Relaxed structures from a DFT study of Ca on C's site in SiC (P63mc)

They can include metastable forms and reference structures, such as a clean host or a free molecule. Learned potentials proposed many of the starting structures, and made any amorphous part.

A periodic cell (C47CaSi48, charge -2), relaxed in DD-RSH-CAM:
96
Lattice="0 0 10.0772 9.2335 5.3309 0 0 10.6619 0" pbc="T T T"
Si 3.093 5.337 0.009
Si 1.548 8.001 0.004
Si 6.166 10.664 0.003
Si 4.631 13.334 0.009
Si 0.061 1.81 1.624
C 1.644 2.724 1.867
C 0.019 5.323 1.874
C 6.158 5.33 1.88
C 3.097 5.35 1.895
C 1.555 7.998 1.891
C 4.614 8.014 1.887
C 7.66 8.018 1.894
C 0.003 10.618 1.894
C 3.082 10.678 1.874
C 6.167 10.672 1.89
C 4.645 13.33 1.896
C 7.71 13.312 1.887
Si 4.62 4.442 2.525
Si 1.564 4.457 2.538
Si 0.02 7.097 2.517
Si 3.088 7.119 2.547
Si 6.125 7.114 2.498
Si 1.557 9.776 2.514
Si 4.62 9.793 2.516
Si 7.707 9.785 2.515
Si 3.105 12.45 2.538
Si 6.173 12.438 2.546
Si 7.686 15.072 2.498
Ca 8.577 6.729 4.057
C 4.623 4.444 4.414
C 7.658 4.439 4.392
C 1.587 4.483 4.419
C 0.026 7.074 4.387
C 3.105 7.127 4.431
C 6.135 7.075 4.392
C 1.613 9.776 4.377
C 4.604 9.81 4.387
C 7.736 9.833 4.377
C 6.188 12.447 4.431
C 3.138 12.456 4.418
Si 1.548 2.669 5.047
Si 0.04 5.325 5.026
Si 3.101 5.357 5.04
Si 3.094 10.695 5.026
Si 4.652 13.33 5.04
Si 6.133 5.316 5.054
Si 1.536 7.985 5.065
Si 4.638 8.055 5.078
Si 6.147 10.66 5.065
Si 7.757 13.313 5.078
Si 7.039 8.423 5.353
Si 0.043 9.878 5.352
C 4.632 2.677 6.928
C 0.011 5.34 6.916
C 3.098 5.335 6.928
C 6.159 5.331 6.928
C 3.093 10.663 6.915
C 0.013 0.026 7.012
C 1.591 2.693 6.962
C 1.58 7.97 6.963
C 4.592 7.989 6.969
C 7.726 7.991 7.013
C 6.156 10.708 6.963
C 7.678 13.307 6.968
Si 1.569 0.913 7.545
Si 0.039 3.564 7.545
Si 0.014 8.848 7.545
Si 6.133 8.912 7.544
Si 3.11 3.57 7.558
Si 1.564 6.21 7.569
Si 4.615 6.23 7.571
Si 7.698 6.218 7.563
Si 3.082 8.883 7.58
Si 4.624 11.573 7.569
Si 7.697 11.551 7.58
Si 6.167 14.205 7.571
C 0.022 3.598 9.417
C 3.124 3.578 9.443
C 7.667 6.201 9.427
C 1.59 11.543 9.418
C 1.559 6.22 9.463
C 4.627 6.232 9.464
C 0.017 8.869 9.455
C 3.086 8.896 9.469
C 6.152 8.904 9.455
C 7.712 11.549 9.469
C 4.63 11.564 9.463
C 6.173 14.215 9.464
Si 0.012 0.028 10.039
Si 1.559 2.675 10.027
Si 7.727 7.99 10.038
Si 0.02 5.335 10.07
Si 6.156 5.329 10.067
Si 4.63 8.015 10.075
Si 3.094 10.674 10.07
Si 7.719 13.327 10.075

A periodic cell (C47CaSi48), relaxed in DD-RSH-CAM:
96
Lattice="0 0 10.0772 9.2335 5.3309 0 0 10.6619 0" pbc="T T T"
Si 4.623 2.678 0.008
Si 0.007 5.345 0.003
Si 3.087 5.342 0.008
Si 1.552 7.997 0.009
Si 4.62 8.01 0.011
Si 6.154 10.675 0.013
Si 7.696 13.323 0.004
Si 0.032 1.823 1.558
C -0.001 10.613 1.847
C 1.618 2.71 1.878
C 4.629 2.673 1.895
C 0.006 5.33 1.894
C 3.088 5.343 1.895
C 6.16 5.336 1.896
C 1.55 7.988 1.896
C 4.619 8.006 1.899
C 7.657 8.029 1.899
C 3.079 10.67 1.892
C 6.155 10.671 1.897
C 7.697 13.304 1.891
Si 3.091 1.789 2.534
Si 4.614 4.447 2.524
Si 1.55 4.454 2.533
Si 0.009 7.101 2.519
Si 3.092 7.109 2.526
Si 6.151 7.122 2.525
Si 1.55 9.758 2.492
Si 4.621 9.782 2.525
Si 7.693 9.791 2.533
Si 6.148 12.437 2.526
Si 7.678 15.06 2.48
Ca 8.97 6.465 3.911
C 3.086 1.797 4.423
C 1.557 4.5 4.421
C 4.623 4.462 4.415
C 0.011 7.12 4.406
C 3.115 7.118 4.418
C 6.197 7.125 4.429
C 1.563 9.779 4.398
C 4.616 9.786 4.416
C 7.67 9.891 4.423
C 6.13 12.456 4.417
C 7.675 15.073 4.413
Si 4.608 2.691 5.046
Si 0.015 5.362 5.041
Si 3.094 5.351 5.045
Si 1.577 7.956 5.046
Si 4.639 8.015 5.047
Si 3.088 10.69 5.042
Si 6.125 10.707 5.049
Si 1.534 2.741 5.101
Si 6.15 5.342 5.055
Si 7.673 13.273 5.052
Si 7.62 8.21 5.184
Si 0.02 9.852 5.406
C 4.621 2.68 6.93
C 3.089 5.347 6.929
C 6.154 5.337 6.923
C 0.006 5.353 6.921
C 1.563 7.993 6.945
C 4.624 8.01 6.932
C 3.085 10.668 6.916
C 6.146 10.68 6.935
C 7.681 13.318 6.949
C 1.56 2.7 6.979
C 9.232 5.346 7.02
C 7.67 8.046 7.02
Si 1.571 0.911 7.552
Si 0.013 3.588 7.575
Si 3.1 3.579 7.572
Si 6.154 3.559 7.572
Si 1.553 6.218 7.573
Si 4.619 6.236 7.567
Si 7.668 6.241 7.56
Si 0.004 8.83 7.627
Si 3.09 8.895 7.57
Si 6.128 8.919 7.6
Si 7.692 11.546 7.574
Si 4.616 11.57 7.567
C 0.012 3.609 9.434
C 3.116 3.584 9.447
C 7.657 6.216 9.418
C 1.589 11.546 9.415
C 6.166 3.562 9.464
C 1.549 6.226 9.464
C 4.621 6.238 9.461
C 0.008 8.865 9.48
C 3.084 8.894 9.463
C 6.133 8.915 9.469
C 4.624 11.568 9.46
C 7.697 11.553 9.464
Si 0.004 0.035 10.014
Si 1.559 2.683 10.022
Si 7.705 8.007 10.035
Si 6.152 5.339 10.071
Si 3.091 10.672 10.072

A periodic cell (C47CaSi48, charge -1, atomic moments summing to 0.5 μB), relaxed in r2SCAN:
96
Lattice="0 0 10.0772 9.2335 5.3309 0 0 10.6619 0" pbc="T T T"
Si 0.038 1.856 1.553
C 0.01 10.647 1.821
C 4.641 2.714 1.878
C 1.628 2.75 1.866
C 0.016 5.365 1.871
C 3.098 5.385 1.878
C 6.166 5.379 1.87
C 1.559 8.03 1.87
C 4.628 8.047 1.882
C 7.663 8.07 1.884
C 3.093 10.714 1.867
C 6.166 10.713 1.881
C 7.709 13.346 1.865
Si 3.104 1.831 2.519
Si 7.684 4.442 2.465
Si 1.561 4.495 2.518
Si 4.625 4.49 2.507
Si 0.019 7.139 2.499
Si 3.096 7.154 2.516
Si 6.159 7.162 2.511
Si 1.564 9.801 2.475
Si 4.63 9.824 2.507
Si 7.702 9.831 2.517
Si 6.166 12.482 2.516
Ca 9.011 6.483 3.917
C 3.107 1.841 4.407
C 1.571 4.541 4.403
C 4.631 4.505 4.397
C 7.668 4.463 4.375
C 0.023 7.131 4.37
C 3.108 7.169 4.407
C 6.195 7.171 4.412
C 1.58 9.836 4.36
C 4.627 9.832 4.398
C 7.681 9.923 4.405
C 6.16 12.504 4.405
Si 4.632 2.732 5.027
Si 0.026 5.399 5.02
Si 3.103 5.4 5.027
Si 6.163 5.383 5.031
Si 4.636 8.058 5.029
Si 3.091 10.732 5.018
Si 6.14 10.754 5.03
Si 1.547 2.782 5.08
Si 1.54 8.024 5.053
Si 7.733 13.341 5.06
Si 7.631 8.239 5.156
Si 0.023 9.845 5.393
C 4.63 2.72 6.912
C 0.016 5.392 6.903
C 3.103 5.38 6.911
C 6.167 5.375 6.903
C 1.599 8.01 6.949
C 4.637 8.051 6.913
C 3.09 10.707 6.896
C 6.153 10.715 6.917
C 0.005 0.086 6.994
C 1.574 2.746 6.959
C 7.679 8.089 6.994
C 7.666 13.336 6.955
Si 1.57 0.955 7.527
Si 0.024 3.627 7.55
Si 4.63 6.277 7.543
Si 7.686 6.285 7.537
Si 0.014 8.875 7.541
Si 4.624 11.608 7.544
Si 3.111 3.617 7.553
Si 6.165 3.592 7.555
Si 1.571 6.254 7.56
Si 3.101 8.928 7.554
Si 6.139 8.957 7.578
Si 7.695 11.583 7.56
C 0.021 3.648 9.408
C 3.121 3.619 9.432
C 6.173 3.603 9.447
C 4.627 6.277 9.439
C 7.664 6.254 9.397
C 0.019 8.904 9.433
C 3.096 8.935 9.447
C 1.599 11.584 9.393
C 4.637 11.608 9.439
C 7.707 11.587 9.45
C 1.558 6.259 9.45
C 6.148 8.95 9.45
Si 0.014 0.066 9.99
Si 1.555 2.714 10.014
Si 7.726 8.039 10.025
Si 4.634 2.718 10.068
Si 0.016 5.38 10.063
Si 3.095 5.38 10.069
Si 6.159 5.381 10.05
Si 1.554 8.04 10.059
Si 4.629 8.05 10.071
Si 3.103 10.713 10.051
Si 6.166 10.713 10.074
Si 7.714 13.367 10.053
